Relaxed surfaces of Nb3Ge7N12 (P63/mcm)

Miller indices refer to the conventional cell with roughly a = 5.3 Å, c = 20.5 Å. A slab's termination, or an adsorbate's site, needn't be the most stable one. Unless it was free, the lattice is the bulk crystal's, which may come from another functional.

A (0001) slab (14 Ge, 24 N and 6 Nb atoms), relaxed in r2SCAN with the first 25 atoms held:
44
Lattice="5.3042 0 0 -2.6521 4.5936 0 0 0 35.4159" pbc="T T F"
N 3.531 0 12.363
N 0.887 1.536 12.363
N -1.765 3.058 12.363
Ge 3.517 0 14.146
Ge 0.894 1.548 14.146
Ge -1.758 3.046 14.146
N 1.735 0 14.865
N -0.867 1.502 14.865
N 1.785 3.091 14.865
Ge 0 0 16.76
N 3.569 0 18.656
N 0.867 1.502 18.656
N -1.785 3.091 18.656
Ge 1.788 0 19.374
Ge -0.894 1.548 19.374
Ge 1.758 3.046 19.374
N 1.773 0 21.158
N -0.887 1.536 21.158
N 1.765 3.058 21.158
Nb 0 0 22.393
Nb 2.652 1.531 22.393
Nb 0 3.062 22.393
N 1.773 0 23.629
N -0.887 1.536 23.629
N 1.765 3.058 23.629
N 1.768 0 7.484
N -0.884 1.532 7.484
N 1.768 3.063 7.484
Ge 3.536 0 8.054
Ge 0.884 1.531 8.054
Ge -1.768 3.063 8.054
N 3.536 0 9.913
N 0.884 1.531 9.913
N -1.768 3.062 9.913
Nb 0 0 11.125
Nb 2.652 1.531 11.114
Nb 0 3.063 11.114
Ge 4.372 1.532 25.422
Ge 1.793 3.105 25.422
Ge -0.859 4.552 25.422
N 3.537 0.001 26.084
N -1.768 3.064 26.084
N 0.884 1.531 26.151
Ge 0.882 1.528 28.181

A (0001) slab (28 Ge, 48 N and 12 Nb atoms), relaxed in r2SCAN:
88
Lattice="5.3042 0 0 0 9.1871 0 0 0 37.3112" pbc="T T F"
Ge 0.722 0 7.566
N 0.874 1.414 9.194
N 3.567 3.045 9.219
N 0.902 4.594 9.181
N 3.567 6.142 9.219
N 0.874 7.773 9.194
N 3.529 0 9.298
Ge 1.798 3.079 9.818
Ge 4.445 4.594 9.835
Ge 1.798 6.108 9.818
Ge 4.399 1.54 9.935
Ge 4.399 7.647 9.935
Ge 1.832 0 10.061
N 1.753 3.015 11.636
N 1.753 6.172 11.636
N 4.436 1.501 11.733
N 4.435 4.594 11.656
N 4.436 7.686 11.733
N 1.748 0 11.808
Nb 5.303 3.062 12.903
Nb 2.655 4.594 12.851
Nb 5.303 6.125 12.903
Nb 5.295 0 13.017
Nb 2.659 1.538 12.954
Nb 2.659 7.649 12.954
N 1.774 3.092 14.112
N 4.417 4.594 14.118
N 1.774 6.095 14.112
N 1.78 0 14.22
N 4.409 1.57 14.22
N 4.409 7.617 14.22
Ge 1.749 3.026 15.883
Ge 4.461 4.594 15.887
Ge 1.749 6.161 15.883
Ge 1.778 0 16.015
Ge 4.424 1.528 16.018
Ge 4.424 7.659 16.018
N 0.944 4.594 16.618
N 3.551 0 16.715
N 0.892 1.546 16.662
N 3.497 3.147 16.678
N 3.497 6.04 16.678
N 0.892 7.641 16.662
Ge 2.697 4.594 18.273
Ge 5.259 0 19.038
N 4.459 1.447 20.633
N 1.761 3.047 20.649
N 4.405 4.594 20.596
N 1.761 6.14 20.649
N 4.459 7.741 20.633
N 1.708 0 20.693
Ge 3.532 3.065 21.293
Ge 0.874 4.594 21.296
Ge 3.532 6.122 21.293
Ge 3.495 0 21.425
Ge 0.903 1.567 21.429
Ge 0.903 7.62 21.429
N 3.548 3.023 23.092
N 0.872 4.594 23.091
N 3.548 6.164 23.092
N 3.54 0 23.193
N 0.878 1.502 23.199
N 0.878 7.686 23.199
Nb 2.661 4.594 24.294
Nb 2.654 1.531 24.408
Nb 5.297 3.056 24.357
Nb 5.297 6.131 24.357
Nb 2.654 7.656 24.408
Nb 5.301 0 24.46
N 0.904 4.594 25.503
N 3.52 3.092 25.578
N 3.52 6.095 25.578
N 3.522 0 25.655
N 0.899 1.578 25.675
N 0.899 7.609 25.675
Ge 0.821 4.594 27.251
Ge 3.557 3.053 27.376
Ge 3.557 6.134 27.376
Ge 3.511 0 27.476
Ge 0.854 1.515 27.493
Ge 0.854 7.672 27.493
N 4.427 4.594 28.013
N 1.75 0 28.13
N 4.389 1.548 28.092
N 1.778 3.179 28.117
N 1.778 6.008 28.117
N 4.389 7.639 28.092
Ge 1.93 4.594 29.745

A (0001) slab (56 Ge, 96 N and 24 Nb atoms), relaxed in r2SCAN:
176
Lattice="5.3042 0 0 0 9.1871 0 0 0 59.8424" pbc="T T F"
Ge 0.723 0 7.402
N 0.874 1.414 9.031
N 0.902 4.594 9.019
N 0.874 7.773 9.031
N 3.529 0 9.135
N 3.567 3.045 9.056
N 3.567 6.142 9.056
Ge 1.798 3.079 9.656
Ge 4.444 4.594 9.674
Ge 1.798 6.109 9.656
Ge 4.399 1.54 9.772
Ge 4.399 7.647 9.772
Ge 1.831 0 9.898
N 1.752 3.016 11.474
N 4.434 4.594 11.494
N 1.752 6.172 11.474
N 1.748 0 11.645
N 4.435 1.501 11.571
N 4.435 7.686 11.571
Nb 5.302 3.063 12.742
Nb 2.654 4.594 12.69
Nb 5.302 6.125 12.742
Nb 2.658 1.538 12.791
Nb 2.658 7.649 12.791
Nb 5.295 0 12.854
N 1.773 3.092 13.951
N 4.416 4.594 13.956
N 1.773 6.096 13.951
N 1.78 0 14.057
N 4.408 1.57 14.056
N 4.408 7.618 14.056
Ge 1.749 3.027 15.722
Ge 4.46 4.594 15.725
Ge 1.749 6.16 15.722
Ge 1.778 0 15.851
Ge 4.423 1.529 15.854
Ge 4.423 7.658 15.854
N 0.89 1.545 16.5
N 3.497 3.146 16.516
N 0.943 4.594 16.457
N 3.497 6.041 16.516
N 0.89 7.642 16.5
N 3.551 0 16.552
Ge 2.698 4.594 18.118
Ge 5.255 0 18.848
N 4.409 4.594 20.433
N 1.708 0 20.511
N 4.457 1.451 20.454
N 1.763 3.054 20.483
N 1.763 6.133 20.483
N 4.457 7.736 20.454
Ge 3.534 3.066 21.127
Ge 0.874 4.594 21.141
Ge 3.534 6.121 21.127
Ge 3.495 0 21.239
Ge 0.902 1.567 21.245
Ge 0.902 7.62 21.245
N 3.551 3.031 22.926
N 0.873 4.594 22.94
N 3.551 6.157 22.926
N 3.539 0 23.008
N 0.877 1.51 23.016
N 0.877 7.677 23.016
Nb 2.653 4.594 24.147
Nb 2.652 1.532 24.22
Nb 0 3.062 24.195
Nb 0 6.125 24.195
Nb 2.652 7.656 24.22
Nb 0 0 24.269
N 3.53 3.084 25.401
N 0.887 4.594 25.409
N 3.53 6.103 25.401
N 3.524 0 25.476
N 0.898 1.563 25.489
N 0.898 7.625 25.489
Ge 3.553 3.028 27.172
Ge 0.844 4.594 27.178
Ge 3.553 6.16 27.172
Ge 3.526 0 27.274
Ge 0.882 1.528 27.287
Ge 0.882 7.659 27.287
N 4.415 1.539 27.934
N 4.36 4.594 27.906
N 4.415 7.648 27.934
N 1.756 0 27.982
N 1.804 3.141 27.961
N 1.804 6.046 27.961
Ge 2.605 4.594 29.575
Ge 0.047 0 30.267
N 3.596 0 31.936
N 0.848 1.453 31.881
N 3.541 3.055 31.909
N 0.896 4.594 31.86
N 3.541 6.133 31.909
N 0.848 7.735 31.881
Ge 1.77 3.065 32.556
Ge 4.43 4.594 32.568
Ge 1.77 6.122 32.556
Ge 1.808 0 32.664
Ge 4.403 1.566 32.671
Ge 4.403 7.621 32.671
N 1.765 0 34.434
N 4.427 1.51 34.442
N 1.754 3.031 34.353
N 4.432 4.594 34.367
N 1.754 6.156 34.353
N 4.427 7.677 34.442
Nb 2.652 1.531 35.647
Nb 0 3.062 35.622
Nb 2.652 4.594 35.573
Nb 0 6.125 35.622
Nb 2.652 7.656 35.647
Nb 5.304 0 35.696
N 1.775 3.084 36.826
N 4.418 4.594 36.835
N 1.775 6.103 36.826
N 1.779 0 36.902
N 4.406 1.563 36.916
N 4.406 7.624 36.916
Ge 1.75 3.027 38.597
Ge 4.461 4.594 38.604
Ge 1.75 6.16 38.597
Ge 1.778 0 38.701
Ge 4.422 1.527 38.715
Ge 4.422 7.66 38.715
N 0.944 4.594 39.331
N 3.547 0 39.409
N 0.89 1.54 39.359
N 3.499 3.143 39.388
N 3.499 6.044 39.388
N 0.89 7.647 39.359
Ge 2.701 4.594 40.994
Ge 5.258 0 41.724
N 4.459 1.448 43.326
N 1.762 3.048 43.342
N 4.405 4.594 43.29
N 1.762 6.139 43.342
N 4.459 7.739 43.326
N 1.709 0 43.385
Ge 3.533 3.064 43.988
Ge 0.874 4.594 43.991
Ge 3.533 6.123 43.988
Ge 3.496 0 44.117
Ge 0.903 1.566 44.12
Ge 0.903 7.621 44.12
N 3.548 3.024 45.786
N 0.872 4.594 45.786
N 3.548 6.163 45.786
N 3.541 0 45.886
N 0.879 1.502 45.891
N 0.879 7.685 45.891
Nb 2.662 4.594 46.989
Nb 2.654 1.531 47.101
Nb 5.298 3.055 47.051
Nb 5.298 6.132 47.051
Nb 2.654 7.656 47.101
Nb 5.302 0 47.152
N 0.904 4.594 48.198
N 3.523 0 48.348
N 3.521 3.092 48.272
N 3.521 6.095 48.272
N 0.9 1.578 48.368
N 0.9 7.609 48.368
Ge 0.821 4.594 49.945
Ge 3.557 3.053 50.07
Ge 3.557 6.134 50.07
Ge 3.512 0 50.169
Ge 0.854 1.515 50.186
Ge 0.854 7.672 50.186
N 4.427 4.594 50.707
N 1.75 0 50.824
N 4.389 1.548 50.786
N 1.779 3.179 50.811
N 1.779 6.008 50.811
N 4.389 7.639 50.786
Ge 1.929 4.594 52.44
